Relaxed structures from a DFT study of a Si vacancy near the interface of SiO2 on Si(110)

They can include metastable forms and reference structures, such as a clean host or a free molecule. Learned potentials proposed many of the starting structures, and made any amorphous part.

A periodic cell (H6O73Si151), relaxed in r2SCAN:
230
Lattice="10.8886 0 0 0 11.5491 0 -0.1241 0.8352 31.0585" pbc="T T T"
Si 1.523 4.097 0.545
Si 1.504 0.323 0.643
Si 7.927 2.164 0.654
Si 2.871 6.045 0.705
Si 7.956 6.089 0.67
Si 1.44 7.897 0.704
Si 2.723 9.871 0.735
Si 2.915 2.206 0.79
Si 8.069 9.929 0.829
Si 6.627 0.213 0.852
Si 6.679 4.138 0.923
Si 6.681 8.042 0.883
Si 0.017 0.307 2.525
Si 9.502 2.208 2.465
Si 0.033 4.12 2.451
Si 9.517 6.041 2.483
Si -0.003 7.957 2.583
Si 9.549 9.913 2.641
Si 4.077 6.038 2.729
Si 3.992 9.888 2.724
Si 5.351 0.253 2.788
Si 4.061 2.215 2.818
Si 5.382 7.997 2.804
Si 5.416 4.124 2.879
Si 1.296 0.294 4.541
Si 8.189 2.206 4.491
Si 1.289 4.13 4.493
Si 8.192 6.041 4.502
Si 6.828 0.277 4.599
Si 2.648 2.217 4.649
Si 2.664 6.04 4.59
Si 1.3 7.96 4.567
Si 6.836 7.974 4.624
Si 2.633 9.901 4.612
Si 8.192 9.903 4.579
Si 6.84 4.125 4.725
Si 10.853 4.13 6.446
Si 5.434 0.286 6.497
Si 10.857 0.288 6.492
Si 4.073 2.216 6.529
Si 9.492 2.21 6.465
Si 4.076 6.039 6.495
Si 9.487 6.043 6.48
Si 5.432 7.971 6.514
Si 10.859 7.961 6.512
Si 4.071 9.905 6.486
Si 9.516 9.9 6.517
Si 5.454 4.127 6.674
Si 1.366 0.28 8.401
Si 6.773 0.286 8.423
Si 2.721 2.215 8.434
Si 8.122 2.219 8.409
Si 1.356 4.129 8.36
Si 2.734 6.037 8.414
Si 8.121 6.038 8.426
Si 1.379 7.975 8.411
Si 6.771 7.968 8.444
Si 2.732 9.902 8.421
Si 8.118 9.9 8.409
Si 6.754 4.127 8.713
Si 5.418 0.291 10.341
Si 9.528 2.207 10.288
Si -0.012 4.138 10.27
Si 9.529 6.069 10.301
Si -0.006 7.995 10.311
Si 9.496 9.898 10.304
Si -0.023 11.801 10.304
Si 4.047 2.214 10.383
Si 4.065 6.039 10.37
Si 5.426 7.963 10.374
Si 4.082 9.902 10.356
Si 5.394 4.112 10.81
Si 2.617 2.158 12.225
Si 8.205 2.235 12.205
Si 1.327 4.135 12.199
Si 8.199 5.981 12.213
Si 2.644 6.092 12.215
Si 1.316 8.02 12.248
Si 8.167 9.892 12.235
Si 1.303 11.784 12.234
Si 6.808 11.874 12.228
Si 6.812 7.922 12.274
Si 2.715 9.901 12.27
Si 5.407 4.104 13.592
Si 4.077 2.199 14.038
Si 4.098 6.057 14.04
Si 9.549 2.198 14.102
Si -0.01 4.134 14.124
Si 9.535 6.084 14.111
Si 5.425 11.835 14.121
Si 0 8.004 14.187
Si 5.431 7.98 14.183
Si 4.069 9.904 14.204
Si 9.487 9.894 14.179
Si -0.018 11.794 14.164
Si 6.763 4.101 15.664
Si 1.5 4.105 15.918
Si 8.06 6.041 15.934
Si 2.813 2.175 16.008
Si 8.189 2.225 15.993
Si 2.753 6.056 15.963
Si 6.782 11.866 16.033
Si 1.351 7.977 16.116
Si 8.064 9.909 16.05
Si 1.369 11.849 16.071
Si 6.703 7.982 16.178
Si 2.718 9.902 16.163
Si 5.497 4.114 17.718
Si 9.521 5.93 17.743
Si 0.198 4.192 17.794
Si 4.167 2.202 17.934
Si 9.648 2.344 17.889
Si 4.061 5.963 17.89
Si 10.695 7.958 17.934
Si 9.438 9.97 17.929
Si -0.023 11.835 17.992
Si 5.481 11.801 17.989
Si 5.281 7.929 18.149
Si 4.01 9.983 18.167
O 6.508 4.139 19.027
H 3.288 2.323 19.136
O 8.725 5.533 19.142
O 8.735 2.776 19.199
O 0.985 4.333 19.252
O 3.176 5.8 19.266
O 8.585 10.098 19.345
O 6.478 11.72 19.301
O 0.866 11.645 19.369
O 3.128 10.307 19.538
Si 8.004 4.163 19.631
O 6.071 7.627 19.587
Si 1.933 5.294 20.155
Si 0.294 7.901 20.223
Si 7.459 10.839 20.236
Si 1.748 10.673 20.327
O 1.123 6.582 20.698
O 1.023 9.276 20.68
H 9.868 7.867 20.89
Si 6.098 8.172 21.105
O 6.665 9.687 21.051
O 8.071 4.196 21.224
O 8.095 11.866 21.31
O 2.466 4.479 21.434
O 1.91 11.442 21.729
O 4.618 8.231 21.781
O 6.959 7.197 22.09
O 4.922 3.949 22.336
O 3.066 2.074 22.36
Si 3.325 3.663 22.503
Si 8.641 4.585 22.672
Si 7.681 0.803 22.797
O 6.603 1.998 22.779
O 9.152 6.13 22.785
Si 2.042 0.962 22.933
O 9.87 3.65 23.118
Si 8.086 7.258 23.272
O 0.67 1.686 23.4
Si 6.051 3.391 23.372
Si 4.433 8.331 23.39
O 8.404 8.854 23.428
O 9 1.216 23.609
O 7.324 4.367 23.61
O 6.967 11.136 23.552
O 3.195 9.278 23.764
Si 10.164 2.277 23.934
O 2.903 4.038 24.033
O 4.096 6.857 23.994
O 5.81 8.895 24.046
Si 7.215 9.693 24.191
O 2.637 11.766 24.247
O 0.767 10.037 24.63
H 0.356 9.171 24.668
O 5.3 3.239 24.81
O 7.828 6.854 24.843
Si 2.364 10.251 24.759
Si 3.858 3.78 25.327
O 10.108 2.581 25.535
Si 3.591 6.688 25.529
O 1.988 6.962 25.634
O 7.606 9.916 25.744
O 10.281 7.183 25.939
O 9.071 4.904 26.144
O 3.974 5.215 26.08
Si 8.803 6.497 26.091
O 3.223 2.67 26.298
O 2.86 10.014 26.291
H 6.699 12.248 26.291
O 4.354 7.824 26.377
Si 9.463 3.453 26.738
Si 0.804 7.038 26.731
Si 6.781 10.872 26.779
O 5.314 10.258 26.946
Si 4.07 9.265 27.063
O 8.134 2.81 27.422
O 8.122 7.051 27.446
O 1.365 1.293 27.604
Si 2.642 2.268 27.738
O 0.879 5.749 27.675
O 1.032 8.295 27.709
O 10.487 3.574 27.992
O 7.484 10.836 28.235
O 9.861 12.012 28.377
O 2.181 3.619 28.513
O 9.698 9.406 28.524
O 3.747 1.48 28.627
Si 0.799 4.454 28.614
O 3.861 8.905 28.633
O 7.366 4.958 28.731
Si 7.454 3.36 28.79
Si 7.408 6.557 28.804
Si 0.537 12.113 28.781
O 5.934 2.835 28.872
O 5.899 7.145 28.885
Si 0.372 9.168 28.882
Si 8.932 10.783 28.902
O 1.117 10.606 28.956
Si 4.752 8.003 29.647
Si 4.805 2.05 29.707
O 8.301 2.928 30.118
O 8.282 6.983 30.116
O 0.67 1.328 30.207
O 0.562 4.86 30.163
O 0.489 8.492 30.344
O 3.751 7.007 30.447
O 8.841 10.866 30.509
O 5.527 0.886 30.567
H 3.538 10.707 30.649
O 4.004 3.026 30.719
O 5.508 9 30.668
H 5.553 5.035 30.885

A periodic cell (H6O73Si151), relaxed in r2SCAN:
230
Lattice="10.8886 0 0 0 11.5491 0 -0.1241 0.8352 31.0585" pbc="T T T"
Si 1.532 4.133 0.54
Si 1.513 0.362 0.628
Si 7.942 2.208 0.644
Si 7.975 6.133 0.643
Si 2.879 6.085 0.691
Si 1.453 7.941 0.681
Si 2.738 9.916 0.718
Si 2.922 2.244 0.787
Si 8.079 9.976 0.816
Si 6.644 0.261 0.855
Si 6.69 4.183 0.867
Si 6.697 8.085 0.863
Si 0.04 4.171 2.445
Si 9.533 6.1 2.45
Si 0.026 0.36 2.515
Si 9.511 2.258 2.46
Si 0.009 8.018 2.558
Si 9.555 9.969 2.631
Si 4.086 6.096 2.71
Si 4.009 9.947 2.706
Si 5.367 0.309 2.787
Si 4.07 2.264 2.812
Si 5.419 4.176 2.806
Si 5.396 8.055 2.784
Si 1.305 0.356 4.533
Si 8.195 2.262 4.487
Si 1.301 4.188 4.486
Si 8.199 6.111 4.453
Si 1.319 8.037 4.533
Si 6.829 0.335 4.607
Si 2.655 2.273 4.645
Si 6.849 4.189 4.63
Si 2.663 6.108 4.563
Si 6.838 8.046 4.614
Si 2.649 9.972 4.591
Si 8.206 9.972 4.58
Si -0.019 4.191 6.442
Si 9.534 6.131 6.394
Si 5.431 0.348 6.51
Si 0.001 0.378 6.503
Si 4.068 2.28 6.534
Si 9.505 2.273 6.464
Si 5.434 4.201 6.523
Si 4.058 6.114 6.468
Si -0.004 8.047 6.474
Si 5.415 8.051 6.501
Si 4.039 9.986 6.5
Si 9.542 9.984 6.518
Si 8.163 6.14 8.293
Si 6.778 0.347 8.436
Si 8.129 2.281 8.406
Si 1.336 4.183 8.393
Si 6.81 4.233 8.433
Si 2.717 6.101 8.401
Si 1.357 8.035 8.404
Si 6.775 8.051 8.415
Si 2.668 9.999 8.435
Si 8.141 9.97 8.411
Si 1.345 0.424 8.468
Si 2.796 2.333 8.51
Si 9.468 6.102 10.236
Si 10.816 4.165 10.303
Si 4.101 6.135 10.316
Si -0.025 8.004 10.316
Si 5.388 8.099 10.327
Si 9.514 9.946 10.324
Si 4.028 10.01 10.347
Si 5.425 0.366 10.364
Si 10.788 0.376 10.375
Si 9.338 2.317 10.433
Si 4.248 2.414 10.452
Si 5.735 4.435 10.522
Si 7.832 5.892 11.925
Si 2.716 2.213 12.244
Si 1.325 4.122 12.205
Si 2.728 6.025 12.217
Si 1.331 7.944 12.246
Si 6.758 7.981 12.228
Si 8.163 9.878 12.241
Si 1.331 11.838 12.241
Si 2.667 9.888 12.274
Si 6.768 11.789 12.285
Si 7.878 2.305 12.426
Si 9.295 5.904 13.934
Si 5.661 3.818 13.976
Si 4.238 5.861 14.019
Si 4.089 2.09 14.142
Si 9.474 2.136 14.134
Si 10.809 4.072 14.097
Si 10.767 7.829 14.102
Si 5.415 7.886 14.175
Si 4.003 9.784 14.222
Si 9.498 9.822 14.165
Si 5.379 11.69 14.172
Si -0.04 11.761 14.156
Si 1.443 4.038 15.92
Si 2.8 5.926 15.923
Si 8.049 5.953 15.922
Si 6.784 3.981 16.033
Si 8.075 9.819 16.048
Si 2.754 2.09 16.061
Si 8.213 2.104 16.093
Si 1.28 7.81 16.056
Si 2.612 9.779 16.146
Si 1.307 11.769 16.09
Si 6.772 11.763 16.063
Si 6.699 7.899 16.168
Si 9.496 5.862 17.744
Si 0.173 4.124 17.834
Si 4.033 5.888 17.924
Si 9.428 9.884 17.941
Si 4.096 2.089 18.007
Si 9.647 2.252 17.961
Si 5.443 4.005 17.985
Si 10.701 7.866 17.959
Si -0.043 11.75 18.04
Si 5.428 11.693 17.989
Si 5.277 7.846 18.14
Si 3.95 9.866 18.143
O 8.549 5.451 19.041
H 3.207 2.104 19.207
O 8.65 2.704 19.202
O 0.975 4.269 19.285
O 3.061 5.872 19.253
O 8.543 10.017 19.337
O 6.404 11.605 19.317
O 6.374 4.017 19.356
O 0.87 11.543 19.395
O 3.112 10.182 19.546
O 6.07 7.593 19.586
Si 7.954 4.088 19.69
Si 1.893 5.266 20.181
Si 7.434 10.772 20.238
Si 0.273 7.848 20.257
Si 1.756 10.587 20.358
O 1.036 6.502 20.772
O 1.017 9.205 20.751
H 9.818 7.85 20.867
Si 6.103 8.117 21.111
O 6.676 9.629 21.094
O 8.259 4.169 21.248
O 8.086 11.831 21.274
O 2.512 4.459 21.423
O 1.952 11.4 21.733
O 4.621 8.174 21.781
O 6.973 7.146 22.096
O 3.096 2.054 22.347
O 4.958 3.941 22.337
Si 3.364 3.643 22.498
Si 8.73 4.584 22.714
Si 7.708 0.795 22.763
O 6.631 1.992 22.756
O 9.2 6.14 22.817
Si 2.082 0.936 22.927
O 9.965 3.678 23.199
Si 8.098 7.242 23.278
O 0.711 1.656 23.411
Si 6.095 3.385 23.365
Si 4.442 8.308 23.386
O 8.409 8.839 23.425
O 9.041 1.23 23.542
O 7.006 11.139 23.546
O 7.378 4.349 23.598
O 3.197 9.25 23.751
Si 10.21 2.259 23.946
O 2.942 4.017 24.029
O 4.119 6.838 24.005
O 5.815 8.9 24.028
Si 7.225 9.689 24.179
O 2.686 11.748 24.24
H 0.367 9.182 24.613
O 0.784 10.046 24.617
Si 2.384 10.237 24.747
O 5.348 3.241 24.807
O 7.827 6.837 24.845
Si 3.901 3.772 25.323
Si 3.614 6.679 25.539
O 10.112 2.528 25.553
O 2.012 6.956 25.645
O 7.607 9.91 25.736
O 10.297 7.177 25.911
O 9.099 4.891 26.129
O 4 5.205 26.084
Si 8.822 6.485 26.078
O 3.269 2.662 26.295
O 2.874 9.999 26.278
H 6.699 12.25 26.252
O 4.381 7.82 26.379
Si 9.478 3.439 26.736
Si 0.812 7.048 26.722
Si 6.788 10.882 26.761
O 5.324 10.265 26.945
Si 4.086 9.263 27.056
O 8.141 2.818 27.421
O 8.151 7.056 27.43
O 1.387 1.314 27.591
Si 2.665 2.286 27.732
O 0.87 5.77 27.681
O 1.024 8.316 27.688
O 10.503 3.575 27.988
O 7.495 10.876 28.215
O 9.877 12.043 28.358
O 2.199 3.646 28.489
O 9.7 9.439 28.514
O 3.757 1.504 28.641
Si 0.808 4.466 28.607
O 3.867 8.911 28.624
O 7.394 4.98 28.722
Si 7.468 3.381 28.785
Si 7.43 6.579 28.788
Si 0.552 12.139 28.766
O 5.943 2.869 28.872
O 5.921 7.168 28.872
Si 0.375 9.195 28.862
O 1.126 10.63 28.935
Si 8.941 10.822 28.887
Si 4.771 8.022 29.637
Si 4.816 2.088 29.712
O 8.32 2.949 30.11
O 8.307 7.022 30.092
O 0.682 1.357 30.191
O 0.573 4.87 30.158
O 0.497 8.525 30.326
O 3.775 7.027 30.443
O 8.848 10.915 30.493
O 5.537 0.928 30.576
O 5.523 9.033 30.648
H 3.554 10.757 30.632
O 4.015 3.071 30.719
H 5.596 5.076 30.802

A periodic cell (H6O73Si151), relaxed in r2SCAN:
230
Lattice="10.8886 0 0 0 11.5491 0 -0.1241 0.8352 31.0585" pbc="T T T"
Si 1.531 4.059 0.541
Si 1.511 0.273 0.624
Si 7.933 2.112 0.622
Si 7.962 6.037 0.648
Si 2.875 6.008 0.693
Si 1.441 7.855 0.689
Si 2.731 9.822 0.722
Si 6.632 0.16 0.826
Si 2.916 2.157 0.774
Si 8.078 9.879 0.814
Si 6.679 4.085 0.859
Si 6.695 7.99 0.871
Si 9.508 2.141 2.427
Si 0.033 4.06 2.442
Si 0.017 0.237 2.498
Si 9.517 5.981 2.471
Si -0.003 7.896 2.571
Si 9.545 9.848 2.634
Si 4.082 5.983 2.715
Si 4.003 9.82 2.707
Si 5.359 0.185 2.766
Si 4.066 2.148 2.794
Si 5.413 4.062 2.8
Si 5.396 7.934 2.794
Si 8.19 2.125 4.441
Si 1.306 0.207 4.505
Si 1.295 4.063 4.482
Si 8.193 5.974 4.494
Si 6.821 0.195 4.589
Si 2.64 2.138 4.616
Si 6.843 4.05 4.623
Si 2.667 5.974 4.58
Si 1.303 7.887 4.555
Si 6.831 7.903 4.627
Si 2.641 9.821 4.591
Si 8.197 9.823 4.58
Si 9.529 2.113 6.385
Si -0.024 4.056 6.44
Si -0.015 0.191 6.452
Si 5.409 0.191 6.486
Si 4.049 2.129 6.496
Si 5.43 4.039 6.513
Si 4.063 5.963 6.497
Si 9.497 5.968 6.477
Si -0.004 7.86 6.518
Si 5.423 7.895 6.522
Si 4.031 9.809 6.5
Si 9.534 9.805 6.515
Si 8.159 2.11 8.29
Si 2.7 2.135 8.412
Si 6.794 4.013 8.429
Si 1.332 4.061 8.39
Si 8.116 5.96 8.415
Si 2.658 9.787 8.437
Si 8.138 9.82 8.408
Si 6.775 11.744 8.394
Si 1.339 11.754 8.389
Si 2.797 5.91 8.486
Si 1.341 7.817 8.479
Si 6.771 7.896 8.451
Si 9.466 2.147 10.24
Si 4.089 2.111 10.31
Si 10.817 4.083 10.303
Si 4.029 9.784 10.344
Si 9.513 9.837 10.319
Si 5.384 11.695 10.296
Si -0.034 11.777 10.308
Si 4.241 5.838 10.431
Si 9.324 5.915 10.445
Si 10.784 7.847 10.39
Si 5.429 7.877 10.39
Si 5.704 3.814 10.508
Si 7.856 2.333 11.947
Si 2.718 2.22 12.213
Si 1.33 4.133 12.203
Si 2.734 6.034 12.232
Si 8.167 9.897 12.234
Si 1.335 11.846 12.227
Si 6.771 11.803 12.178
Si 1.336 7.954 12.26
Si 6.765 8.003 12.327
Si 2.672 9.899 12.269
Si 7.865 5.919 12.469
Si 9.341 2.328 13.922
Si 4.253 2.399 13.993
Si 5.695 4.414 13.957
Si 10.787 0.39 14.087
Si 10.818 4.168 14.097
Si 4.115 6.166 14.13
Si 5.43 11.922 14.105
Si 9.471 6.114 14.174
Si -0.025 8.018 14.188
Si 5.388 8.124 14.234
Si 4.014 10.023 14.216
Si 9.51 9.955 14.159
Si 2.873 2.304 15.95
Si 1.454 4.168 15.913
Si 1.331 0.459 16.01
Si 8.208 2.29 15.966
Si 6.808 4.201 16.016
Si 2.718 6.124 16.01
Si 8.087 9.986 16.042
Si 6.791 11.937 16.024
Si 8.093 6.145 16.067
Si 1.313 8.045 16.139
Si 2.635 10.011 16.142
Si 6.706 8.077 16.201
Si 0.199 4.262 17.837
Si 9.646 2.411 17.875
Si 9.536 6.021 17.854
Si 9.451 10.051 17.927
Si 4.139 2.262 17.954
Si 5.463 4.195 17.967
Si 4.023 6.051 17.952
Si 10.711 8.046 17.999
Si -0.011 11.924 17.989
Si 5.467 11.867 17.969
Si 5.265 8.016 18.14
Si 3.976 10.064 18.128
H 3.184 2.271 19.104
O 8.592 2.829 19.08
O 8.682 5.579 19.206
O 6.405 4.243 19.329
O 1.023 4.391 19.278
O 3.119 5.993 19.326
O 8.581 10.191 19.329
O 6.434 11.753 19.301
O 0.88 11.686 19.359
O 3.144 10.37 19.532
O 6.059 7.726 19.577
Si 7.979 4.2 19.699
Si 1.915 5.385 20.206
Si 7.447 10.905 20.23
Si 0.298 7.991 20.283
Si 1.773 10.737 20.332
O 1.073 9.34 20.739
O 1.046 6.626 20.772
H 9.862 8.01 20.932
Si 6.108 8.236 21.107
O 6.691 9.745 21.069
O 8.261 4.112 21.266
O 8.082 11.946 21.289
O 2.494 4.561 21.458
O 1.952 11.525 21.719
O 4.632 8.285 21.789
O 6.974 7.244 22.075
O 3.1 2.144 22.376
O 4.949 4.022 22.36
Si 3.352 3.734 22.522
Si 8.719 4.615 22.715
Si 7.696 0.864 22.788
O 6.591 2.034 22.795
O 9.174 6.178 22.769
Si 2.088 1.018 22.942
O 9.966 3.748 23.237
Si 8.098 7.291 23.264
O 0.71 1.721 23.42
Si 6.076 3.441 23.385
Si 4.451 8.371 23.398
O 8.422 8.882 23.442
O 9.027 1.309 23.561
O 7.366 4.397 23.602
O 7.028 11.183 23.563
O 3.208 9.307 23.781
Si 10.212 2.318 23.961
O 4.125 6.888 23.992
O 5.828 8.947 24.044
O 2.927 4.092 24.055
Si 7.24 9.734 24.196
O 2.686 11.805 24.245
O 0.787 10.106 24.628
H 0.367 9.245 24.673
O 5.331 3.291 24.827
O 7.839 6.86 24.829
Si 2.387 10.296 24.767
Si 3.884 3.816 25.345
Si 3.607 6.711 25.523
O 10.14 2.551 25.57
O 2.001 6.962 25.617
O 7.612 9.941 25.756
O 10.29 7.161 25.93
O 9.071 4.886 26.128
O 4.001 5.25 26.099
Si 8.808 6.481 26.076
H 6.702 0.717 26.321
O 3.243 2.692 26.298
O 2.868 10.049 26.303
O 4.36 7.858 26.365
Si 9.468 3.442 26.742
Si 0.817 7.019 26.715
Si 6.786 10.887 26.799
O 5.318 10.276 26.972
Si 4.072 9.285 27.073
O 8.135 2.787 27.401
O 8.123 7.029 27.431
O 1.372 1.281 27.58
Si 2.649 2.258 27.725
O 0.903 5.728 27.657
O 1.043 8.276 27.692
O 10.475 3.578 28.007
O 7.492 10.832 28.253
O 9.873 11.991 28.366
O 2.18 3.596 28.515
O 9.707 9.387 28.504
O 3.748 1.452 28.605
Si 0.805 4.444 28.61
O 3.863 8.89 28.635
O 7.371 4.929 28.71
Si 7.452 3.33 28.769
Si 7.409 6.528 28.786
Si 0.552 12.09 28.758
O 5.933 2.806 28.853
O 5.9 7.117 28.868
Si 0.381 9.146 28.864
O 1.13 10.584 28.931
Si 8.948 10.763 28.899
Si 4.753 7.971 29.637
Si 4.809 2.013 29.688
O 8.305 2.88 30.086
O 8.29 6.949 30.095
O 0.687 1.297 30.187
O 0.57 4.853 30.159
O 0.492 8.468 30.325
O 3.752 6.971 30.432
O 5.53 0.843 30.54
O 8.873 10.829 30.508
H 3.546 10.652 30.637
O 4.008 2.983 30.705
O 5.512 8.958 30.665
H 5.583 4.984 30.795

A periodic cell (H6O73Si151), relaxed in r2SCAN:
230
Lattice="10.8886 0 0 0 11.5491 0 -0.1241 0.8352 31.0585" pbc="T T T"
Si 1.526 4.061 0.541
Si 1.511 0.278 0.63
Si 7.933 2.115 0.626
Si 2.868 6.01 0.694
Si 7.961 6.043 0.654
Si 1.439 7.862 0.69
Si 2.731 9.827 0.733
Si 6.628 0.166 0.827
Si 2.913 2.163 0.774
Si 6.678 4.089 0.843
Si 8.074 9.885 0.816
Si 6.692 7.995 0.881
Si 9.504 2.139 2.441
Si 0.029 4.06 2.439
Si 0.016 0.238 2.504
Si 9.521 5.986 2.47
Si -0.006 7.905 2.571
Si 9.538 9.854 2.638
Si 4.081 5.99 2.71
Si 4.002 9.826 2.722
Si 5.356 0.193 2.769
Si 4.063 2.152 2.793
Si 5.411 4.065 2.777
Si 5.396 7.94 2.807
Si 1.301 0.207 4.516
Si 8.194 2.12 4.465
Si 1.297 4.062 4.473
Si 8.196 5.976 4.487
Si 6.812 0.198 4.597
Si 2.637 2.134 4.615
Si 6.845 4.052 4.591
Si 2.659 5.982 4.567
Si 1.299 7.898 4.555
Si 6.838 7.904 4.639
Si 2.644 9.824 4.61
Si 8.189 9.835 4.583
Si 9.528 2.112 6.427
Si -0.02 4.053 6.428
Si 0.002 0.186 6.482
Si 5.409 0.185 6.503
Si 4.049 2.121 6.49
Si 5.414 4.04 6.453
Si 4.056 5.975 6.475
Si 9.514 5.97 6.46
Si -0.026 7.89 6.509
Si 5.44 7.888 6.541
Si 4.042 9.791 6.521
Si 9.518 9.824 6.518
Si 8.147 2.116 8.343
Si 6.763 4.032 8.347
Si 2.71 2.128 8.415
Si 1.351 4.062 8.358
Si 8.122 5.94 8.383
Si 2.727 5.984 8.423
Si 8.145 9.82 8.431
Si 1.402 11.714 8.406
Si 6.78 11.746 8.412
Si 1.276 7.839 8.483
Si 6.799 7.885 8.477
Si 2.73 9.741 8.499
Si 9.55 2.07 10.245
Si 4.075 2.159 10.326
Si -0.04 4.032 10.266
Si 5.461 4.072 10.287
Si 4.122 6.01 10.342
Si 9.514 9.801 10.348
Si 0.02 11.706 10.303
Si 5.423 11.763 10.337
Si 9.248 5.751 10.448
Si 10.708 7.766 10.431
Si 4.161 9.775 10.423
Si 5.622 7.838 10.522
Si 7.091 4.268 11.967
Si 8.18 2.185 12.143
Si 2.695 2.224 12.222
Si 1.314 4.157 12.187
Si 2.716 6.061 12.228
Si 1.373 11.82 12.236
Si 6.793 11.82 12.235
Si 1.312 7.96 12.269
Si 2.712 9.872 12.279
Si 8.191 9.917 12.286
Si 7.099 7.853 12.526
Si 9.2 6.392 13.916
Si 4.175 2.319 14.039
Si 5.609 4.259 13.971
Si 10.697 4.347 13.988
Si 9.532 2.301 14.055
Si 4.146 6.124 14.105
Si 5.429 11.889 14.14
Si 0.024 0.389 14.163
Si -0.05 8.068 14.196
Si 5.478 8.052 14.24
Si 4.068 9.954 14.215
Si 9.548 10.03 14.194
Si 1.379 4.25 15.825
Si 2.793 2.33 15.956
Si 8.229 2.285 15.995
Si 6.816 4.19 15.987
Si 2.733 6.135 15.988
Si 8.067 6.17 15.958
Si 6.796 11.94 16.049
Si 1.312 8.04 16.139
Si 8.091 9.992 16.054
Si 1.396 11.964 16.074
Si 2.694 9.972 16.159
Si 6.703 8.081 16.251
Si 0.186 4.28 17.791
Si 9.523 6.027 17.76
Si 4.106 2.288 17.939
Si 9.66 2.413 17.891
Si 5.47 4.188 17.941
Si 4.032 6.048 17.942
Si 9.445 10.06 17.939
Si 10.696 8.045 17.987
Si 0 11.916 18.014
Si 5.449 11.88 17.98
Si 5.271 8.01 18.177
Si 3.993 10.047 18.163
H 3.189 2.312 19.119
O 8.639 2.84 19.121
O 8.602 5.593 19.071
O 1.026 4.407 19.221
O 6.396 4.19 19.315
O 3.135 5.979 19.32
O 8.557 10.198 19.329
O 6.417 11.789 19.316
O 0.87 11.686 19.398
O 3.135 10.365 19.549
O 6.058 7.698 19.611
Si 7.973 4.218 19.665
Si 1.914 5.375 20.179
Si 7.43 10.921 20.231
Si 0.285 7.973 20.272
Si 1.764 10.723 20.353
O 1.058 9.322 20.734
O 1.044 6.612 20.752
H 9.85 7.985 20.924
Si 6.101 8.245 21.126
O 6.67 9.758 21.065
O 8.27 4.228 21.23
O 8.081 11.949 21.293
O 2.469 4.531 21.431
O 1.944 11.497 21.749
O 4.624 8.303 21.805
O 6.97 7.266 22.104
O 4.931 4.026 22.337
O 3.094 2.132 22.375
Si 3.337 3.725 22.505
Si 8.713 4.657 22.703
Si 7.689 0.879 22.787
O 6.601 2.064 22.772
O 9.182 6.214 22.805
Si 2.075 1.016 22.951
O 9.941 3.755 23.212
Si 8.094 7.32 23.29
O 0.699 1.736 23.409
Si 6.067 3.464 23.362
Si 4.442 8.39 23.413
O 8.411 8.914 23.462
O 9.019 1.312 23.568
O 7.35 4.431 23.573
O 7.001 11.21 23.563
O 3.195 9.321 23.796
Si 10.2 2.334 23.95
O 2.917 4.095 24.037
O 4.121 6.904 23.999
O 5.815 8.972 24.063
Si 7.224 9.765 24.209
O 2.664 11.818 24.268
H 0.358 9.246 24.684
O 0.775 10.109 24.657
O 5.325 3.309 24.805
Si 2.374 10.306 24.787
O 7.823 6.886 24.85
Si 3.875 3.823 25.327
Si 3.599 6.72 25.527
O 10.135 2.576 25.558
O 1.992 6.974 25.616
O 7.603 9.983 25.764
O 10.284 7.175 25.934
O 9.06 4.902 26.131
O 3.987 5.253 26.09
Si 8.802 6.498 26.086
H 6.659 0.741 26.346
O 3.242 2.697 26.284
O 2.866 10.06 26.319
O 4.349 7.861 26.378
Si 9.465 3.457 26.738
Si 0.811 7.033 26.717
Si 6.771 10.911 26.817
O 5.316 10.273 26.998
Si 4.065 9.288 27.089
O 8.136 2.797 27.403
O 8.124 7.046 27.444
O 1.375 1.291 27.581
Si 2.652 2.269 27.715
O 0.899 5.743 27.659
O 1.039 8.289 27.694
O 10.478 3.588 27.999
O 7.49 10.861 28.265
O 9.875 12.007 28.373
O 2.183 3.61 28.502
O 9.705 9.404 28.505
O 3.755 1.468 28.595
Si 0.807 4.453 28.605
O 3.854 8.889 28.649
O 7.386 4.938 28.718
Si 7.46 3.338 28.775
Si 7.411 6.537 28.796
Si 0.556 12.102 28.76
O 5.939 2.82 28.862
O 5.898 7.119 28.877
Si 0.378 9.16 28.865
O 1.131 10.595 28.933
Si 8.948 10.781 28.905
Si 4.748 7.969 29.646
Si 4.809 2.026 29.687
O 8.312 2.882 30.092
O 8.29 6.965 30.103
O 0.693 1.306 30.191
O 0.571 4.855 30.155
O 0.489 8.48 30.326
O 3.747 6.963 30.433
O 5.524 0.853 30.541
O 8.875 10.839 30.515
O 4.002 2.992 30.703
O 5.503 8.954 30.68
H 3.553 10.66 30.652
H 5.596 4.988 30.768
